Relaxed surfaces of CoFe3Si4 (R3)

Miller indices refer to the conventional cell with roughly a = 6.3 Å, c = 7.7 Å. A slab's termination, or an adsorbate's site, needn't be the most stable one. Unless it was free, the lattice is the bulk crystal's, which may come from another functional.

A (10-11) slab (3 Co, 9 Fe and 12 Si atoms, net moment 13.4 μB), relaxed in r2SCAN with the first 8 atoms held:
24
Lattice="4.42 0 0 -0.0009 4.42 0 0 0 26.158" pbc="T T F"
Fe 2.824 2.819 11.49
Si 3.742 0.678 11.55
Si 0.682 2.912 12.383
Fe 1.6 0.618 12.467
Fe 3.801 1.596 13.692
Si 2.908 3.738 13.784
Si 1.507 1.512 14.61
Co 0.623 3.796 14.668
Si 3.834 0.54 7.071
Fe 2.821 2.725 7.102
Si 0.643 2.903 7.847
Fe 1.633 0.633 8.008
Fe 3.798 1.597 9.257
Si 2.914 3.764 9.385
Si 1.502 1.527 10.179
Co 0.631 3.799 10.24
Fe 2.814 2.834 15.933
Si 3.75 0.67 15.956
Si 0.668 2.928 16.823
Fe 1.613 0.648 16.872
Fe 3.756 1.601 18.108
Si 2.813 3.785 18.419
Co 0.597 3.825 18.973
Si 1.465 1.613 19.05

A (10-11) slab (3 Co, 9 Fe and 12 Si atoms, net moment 13.2 μB), relaxed in r2SCAN with the first 8 atoms held:
24
Lattice="4.42 0 0 -0.0009 4.42 0 0 0 26.1759" pbc="T T F"
Fe 3.801 1.596 11.49
Si 2.908 3.738 11.583
Si 1.507 1.512 12.408
Co 0.623 3.796 12.466
Fe 2.823 2.82 13.709
Si 3.741 0.679 13.769
Si 0.681 2.913 14.602
Fe 1.599 0.619 14.686
Fe 3.708 1.755 7.149
Si 2.847 3.931 7.167
Si 1.48 1.553 7.865
Co 0.625 3.833 8.037
Fe 2.828 2.801 9.258
Si 3.754 0.647 9.404
Si 0.682 2.893 10.156
Fe 1.602 0.608 10.257
Fe 3.783 1.615 15.906
Si 2.895 3.763 16.045
Si 1.483 1.553 16.805
Co 0.618 3.813 16.887
Fe 2.792 2.792 18.192
Si 3.823 0.656 18.357
Fe 1.637 0.642 19.125
Si 0.608 2.908 19.073

A (01-12) slab (4 Co, 12 Fe and 16 Si atoms, net moment 17.3 μB), relaxed in r2SCAN with the first 14 atoms held:
32
Lattice="4.42 0 0 0 6.2503 0 0 0 26.2704" pbc="T T F"
Si 2.909 0.584 10.814
Fe 1.601 2.434 10.802
Co 0.625 0 11.48
Fe 2.825 4.682 11.668
Fe 3.802 2.26 12.359
Si 0.682 4.116 12.365
Si 1.508 1.551 12.949
Si 3.742 0 13.322
Si 2.908 3.709 13.94
Fe 1.6 5.559 13.928
Co 0.624 3.125 14.605
Fe 2.824 1.557 14.793
Si 0.682 0.991 15.491
Fe 3.801 5.385 15.485
Si 3.792 6.094 6.991
Si 2.876 3.694 7.7
Fe 1.604 5.653 7.697
Co 0.623 3.196 8.378
Fe 2.787 1.494 8.49
Si 0.622 1.055 9.142
Fe 3.789 5.392 9.255
Si 1.499 4.676 9.848
Si 3.735 3.133 10.176
Si 1.5 4.701 16.088
Si 3.768 3.101 16.414
Fe 1.626 2.471 17.013
Si 2.908 0.578 17.2
Co 0.659 0.032 17.726
Fe 2.87 4.638 17.883
Fe 3.827 2.243 18.625
Si 0.68 4.167 18.581
Si 1.577 1.646 19.203

A (11-20) slab (4 Co, 12 Fe and 16 Si atoms, net moment 16.9 μB), relaxed in r2SCAN with the first 14 atoms held:
32
Lattice="4.42 0 0 0.0017 6.2515 0 0 0 26.2338" pbc="T T F"
Si 2.913 3.712 10.756
Fe 1.597 5.556 10.761
Fe 0.619 3.122 11.464
Fe 2.82 1.565 11.639
Si 0.678 0.959 12.33
Co 3.797 5.368 12.33
Si 1.512 4.703 12.913
Si 3.739 3.128 13.32
Si 2.912 0.586 13.881
Fe 1.596 2.431 13.886
Fe 0.62 6.247 14.589
Fe 2.821 4.691 14.764
Co 3.796 2.243 15.455
Si 0.679 4.084 15.455
Si 3.803 2.969 7.043
Si 2.879 0.623 7.615
Fe 1.591 2.527 7.684
Fe 0.642 0.021 8.301
Fe 2.803 4.686 8.47
Si 0.628 4.108 9.139
Co 3.792 2.217 9.256
Si 1.524 1.591 9.798
Si 3.739 0.008 10.183
Si 1.512 1.579 16.024
Si 3.773 0.014 16.46
Fe 1.616 5.578 16.94
Si 2.964 3.734 17.118
Fe 0.697 3.098 17.826
Fe 2.743 1.554 17.911
Co 3.807 5.344 18.534
Si 0.572 0.948 18.687
Si 1.601 4.918 19.161

A (3-1-21) slab (6 Co, 18 Fe and 24 Si atoms, net moment 27.7 μB), relaxed in r2SCAN with the first 16 atoms held:
48
Lattice="4.42 0 0 0.0026 9.8843 0 0 0 24.6458" pbc="T T F"
Si 2.912 0.066 11.023
Co 3.797 5.093 11.064
Fe 2.821 7.634 11.182
Si 3.739 2.654 11.295
Si 1.512 4.277 11.407
Fe 0.62 9.166 11.509
Fe 1.596 1.814 11.612
Si 0.68 6.84 11.646
Co 3.796 1.14 13.04
Si 2.914 5.996 13
Fe 2.821 3.68 13.159
Si 3.74 8.585 13.272
Si 1.512 0.323 13.384
Fe 0.62 5.213 13.485
Si 0.679 2.887 13.623
Fe 1.597 7.745 13.588
Si 2.992 8.049 7.042
Si 3.865 0.621 7.236
Co 3.731 3 7.182
Fe 2.817 5.726 7.216
Si 1.492 2.35 7.34
Si 0.631 4.786 7.455
Fe 0.731 7.119 7.553
Fe 1.662 9.779 7.696
Si 2.901 4.021 9.013
Co 3.836 9.042 9.094
Fe 2.796 1.667 9.152
Si 3.745 6.628 9.339
Si 1.555 8.236 9.426
Fe 0.617 3.251 9.51
Fe 1.575 5.747 9.586
Si 0.654 0.938 9.682
Si 2.931 2.04 15.013
Co 3.797 7.053 15.036
Fe 2.828 9.609 15.172
Si 3.773 4.629 15.264
Si 1.538 6.244 15.321
Fe 0.642 1.253 15.481
Fe 1.618 3.796 15.551
Si 0.647 8.792 15.601
Co 3.811 3.111 16.971
Fe 2.794 5.68 17.124
Si 3.016 8.021 17.102
Si 3.77 0.79 17.38
Si 1.594 2.373 17.413
Fe 0.754 7.168 17.476
Fe 1.577 9.828 17.454
Si 0.626 4.831 17.644

A (11-23) slab (6 Co, 18 Fe and 24 Si atoms, net moment 27 μB), relaxed in r2SCAN with the first 16 atoms held:
48
Lattice="4.42 0 0 0.0009 9.8828 0 0 0 24.6361" pbc="T T F"
Fe 0.618 3.785 11.043
Si 1.512 8.839 11.024
Fe 1.595 1.268 11.153
Si 0.678 6.233 11.241
Si 2.912 4.643 11.378
Co 3.796 9.603 11.471
Si 3.738 2.026 11.636
Fe 2.82 7.08 11.598
Si 1.512 2.91 13.001
Fe 0.619 7.738 13.019
Fe 1.596 5.222 13.13
Si 0.678 0.303 13.218
Co 3.796 3.674 13.448
Si 2.913 8.597 13.355
Fe 2.82 1.15 13.575
Si 3.739 5.979 13.612
Si 1.563 0.966 7.066
Fe 0.789 5.802 7.069
Fe 1.564 3.308 7.173
Si 0.557 8.251 7.171
Si 3.011 6.597 7.374
Co 3.831 1.727 7.553
Si 3.739 4.021 7.589
Fe 2.78 8.993 7.66
Si 1.548 4.897 9.061
Fe 1.601 7.213 9.143
Fe 0.598 9.694 9.052
Si 0.66 2.263 9.283
Si 2.892 0.709 9.376
Co 3.818 5.635 9.489
Fe 2.811 3.131 9.616
Si 3.751 7.928 9.649
Fe 0.656 1.82 15.014
Si 1.509 6.884 14.988
Fe 1.605 9.195 15.135
Si 0.655 4.28 15.18
Si 2.92 2.657 15.332
Co 3.791 7.622 15.407
Si 3.784 0.051 15.614
Fe 2.793 5.093 15.559
Fe 0.52 5.791 16.945
Si 1.458 0.879 17.143
Fe 1.525 3.212 17.063
Co 3.73 1.705 17.286
Si 2.762 6.623 17.309
Si 0.667 8.172 17.281
Fe 2.855 8.991 17.51
Si 3.711 3.968 17.573

A (0001) slab (5 Co, 15 Fe and 20 Si atoms, net moment 22.1 μB), relaxed in r2SCAN with the first 16 atoms held:
40
Lattice="6.2503 0 0 -3.1251 5.4129 0 0 0 26.6056" pbc="T T F"
Fe -0.691 1.398 11.058
Fe 2.26 4.115 11.058
Fe -1.569 5.312 11.058
Si 0 3.609 11.878
Co 3.125 1.804 12.175
Si 4.676 0.235 12.864
Si 0.991 1.246 12.864
Si 3.709 3.932 12.864
Fe -0.866 2.311 13.61
Fe 1.557 3.508 13.61
Fe -0.691 5.007 13.61
Si 3.125 1.804 14.431
Co 0 0 14.727
Si 0.584 2.128 15.417
Si -1.574 3.843 15.417
Si 0.991 4.854 15.417
Co 0 0 7.291
Si 0.563 2.124 7.722
Si -1.568 3.864 7.722
Si 1.005 4.839 7.722
Fe 2.281 0.545 8.441
Fe 4.638 1.703 8.441
Fe 2.457 3.165 8.441
Si 0 0 9.411
Co 0 3.609 9.621
Si 3.71 0.316 10.298
Si 1.544 2.042 10.298
Si 4.121 3.055 10.298
Fe 2.27 0.53 16.189
Fe 4.656 1.701 16.189
Fe 2.449 3.182 16.189
Si 0 0 16.958
Co 0 3.609 17.179
Si 3.694 0.286 18.067
Si 1.526 2.07 18.067
Si 4.155 3.056 18.067
Fe -0.65 1.405 18.697
Fe 2.233 4.147 18.697
Fe -1.583 5.273 18.697
Si 0 3.609 19.565

A (2-1-13) slab (6 Co, 18 Fe and 24 Si atoms, net moment 26.9 μB), relaxed in r2SCAN with the first 20 atoms held:
48
Lattice="4.42 0 0 -0.0009 9.8828 0 0 0 27.134" pbc="T T F"
Co 0.624 9.603 11.253
Fe 3.802 2.142 11.373
Fe 1.6 5.769 11.817
Fe 2.824 8.175 11.928
Si 1.508 1.657 12.157
Si 2.908 4.017 12.414
Si 0.682 7.858 12.768
Si 3.742 0.303 13.001
Co 0.624 3.674 13.23
Fe 3.801 6.096 13.349
Fe 1.599 9.722 13.794
Fe 2.824 2.245 13.905
Si 1.507 5.61 14.133
Si 2.908 7.971 14.391
Si 0.682 1.929 14.745
Si 3.741 4.257 14.977
Co 0.623 7.627 15.207
Fe 3.801 0.166 15.326
Fe 1.599 3.793 15.771
Fe 2.823 6.199 15.881
Si 3.778 8.029 7.087
Fe 1.568 7.855 7.895
Fe 2.767 0.192 8.023
Si 2.876 6.016 8.485
Si 0.575 0.018 8.738
Si 3.793 2.208 8.982
Co 0.634 5.737 9.27
Fe 3.77 8.084 9.471
Fe 1.616 1.822 9.8
Fe 2.831 4.164 9.908
Si 1.486 7.601 10.219
Si 2.894 0.093 10.495
Si 0.675 3.895 10.628
Si 3.739 6.196 11.01
Si 1.503 9.597 16.12
Si 2.906 2.064 16.529
Si 0.678 5.871 16.709
Si 3.779 8.162 16.925
Co 0.654 1.711 17.221
Fe 3.766 4.132 17.305
Fe 1.646 7.761 17.667
Fe 2.865 0.184 17.874
Si 1.461 3.709 18.133
Si 2.776 5.879 18.516
Si 0.671 9.816 18.672
Co 0.567 5.759 19.016
Fe 3.802 7.956 19.261
Si 1.589 7.722 20.021

A (21-31) slab (6 Co, 18 Fe and 24 Si atoms, net moment 26.6 μB), relaxed in r2SCAN with the first 18 atoms held:
48
Lattice="4.42 0 0 -0.0026 9.8843 0 0 0 26.3867" pbc="T T F"
Si 3.74 6.84 11.023
Si 1.507 3.024 11.41
Si 2.908 0.692 11.653
Fe 1.599 7.197 11.87
Fe 2.823 4.775 11.988
Co 0.624 1.14 12.417
Fe 3.8 8.619 12.528
Si 0.681 5.258 12.746
Si 3.741 2.887 13
Si 1.505 8.955 13.387
Si 2.907 6.623 13.63
Fe 1.599 3.243 13.847
Fe 2.824 0.822 13.965
Co 0.622 7.07 14.394
Fe 3.801 4.665 14.505
Si 0.682 1.305 14.722
Si 3.739 8.818 14.976
Si 1.506 5.001 15.364
Si 3.846 4.733 7.175
Si 2.798 8.615 7.771
Fe 1.644 5.164 7.906
Fe 2.805 2.813 8.126
Fe 3.784 6.627 8.54
Co 0.598 8.943 8.518
Si 0.628 3.211 8.72
Si 3.812 0.87 8.881
Si 1.503 7.005 9.345
Si 2.911 4.687 9.711
Fe 1.64 1.275 9.831
Fe 2.807 8.744 10.078
Co 0.627 5.103 10.433
Fe 3.79 2.673 10.552
Si 0.65 9.229 10.754
Si 2.903 2.676 15.598
Fe 1.61 9.206 15.797
Fe 2.822 6.737 15.964
Co 0.637 3.093 16.317
Fe 3.771 0.714 16.541
Si 0.676 7.252 16.676
Si 3.797 4.809 17.022
Si 1.481 1.03 17.504
Fe 1.626 5.228 17.817
Si 2.811 8.734 17.752
Fe 2.827 2.85 17.894
Co 0.575 8.946 18.195
Fe 3.745 6.652 18.434
Si 0.63 3.198 18.66
Si 1.528 7.136 19.176
